Relaxed structures from a DFT study of the aqueous oxidation of the Ge-H bond of Ge(GeH3)3-H (a cluster model of germanium) by peracetic acid; 3 further explicit waters, one-step oxidation

They can include metastable forms and fragments. Learned potentials proposed many of the starting structures.

The reactants' complex (2 C, 4 Ge, 20 H and 6 O atoms, singlet), relaxed in B3LYP-D4 in a continuum of water:
32
pbc="F F F"
Ge 3.224 1.411 -0.416
Ge 1.515 -0.291 -0.078
Ge 1.97 -2.265 -1.433
Ge 1.419 -0.939 2.27
H 0.156 0.285 -0.522
O -2.899 0.028 1.025
O -1.863 0.748 1.696
C -1.502 1.881 1.057
C -0.445 2.609 1.827
O -1.979 2.24 -0.001
O -2.867 0.862 -2.274
O -1.779 -2.157 0.147
O -1.597 -1.554 -2.487
H 4.609 0.871 -0.002
H 3.302 1.839 -1.898
H 2.928 2.668 0.43
H 3.459 -2.663 -1.342
H 1.634 -2.004 -2.919
H 1.124 -3.467 -0.962
H 0.236 -1.896 2.534
H 2.719 -1.682 2.648
H 1.276 0.276 3.207
H -2.634 1.273 -1.413
H 0.505 2.496 1.281
H -0.703 3.677 1.855
H -0.326 2.213 2.842
H -2.413 -0.809 0.71
H -3.823 0.712 -2.227
H -0.907 -2.316 0.542
H -1.611 -1.99 -0.818
H -0.704 -1.394 -2.83
H -2.025 -0.661 -2.45

The products' complex (2 C, 4 Ge, 20 H and 6 O atoms, singlet), relaxed in B3LYP-D4 in a continuum of water:
32
pbc="F F F"
Ge -1.117 3.084 1.578
Ge -1.511 0.994 0.373
Ge -3.111 -0.489 1.463
Ge -1.832 1.234 -2.038
H 0.111 -1.27 -0.301
O 0.088 0.045 0.543
O 0.04 -2.137 -0.839
C 0.791 -2.137 -1.924
C 0.615 -3.361 -2.776
O 1.552 -1.215 -2.217
O 2.249 1.04 -0.707
O 3.677 0.489 1.613
O 1.293 0.12 2.984
H -0.025 3.914 0.872
H -2.411 3.919 1.646
H -0.647 2.771 3.014
H -2.699 -0.728 2.929
H -4.513 0.15 1.435
H -3.164 -1.846 0.732
H -1.923 -0.157 -2.697
H -0.642 1.996 -2.655
H -3.13 2.012 -2.333
H 2.151 0.238 -1.265
H 0.694 -4.267 -2.157
H -0.398 -3.345 -3.21
H 1.358 -3.382 -3.582
H 0.839 0.539 0.114
H 2.868 0.795 0.02
H 4.166 -0.347 1.65
H 2.879 0.343 2.179
H 0.988 0.938 3.406
H 0.764 0.061 2.149
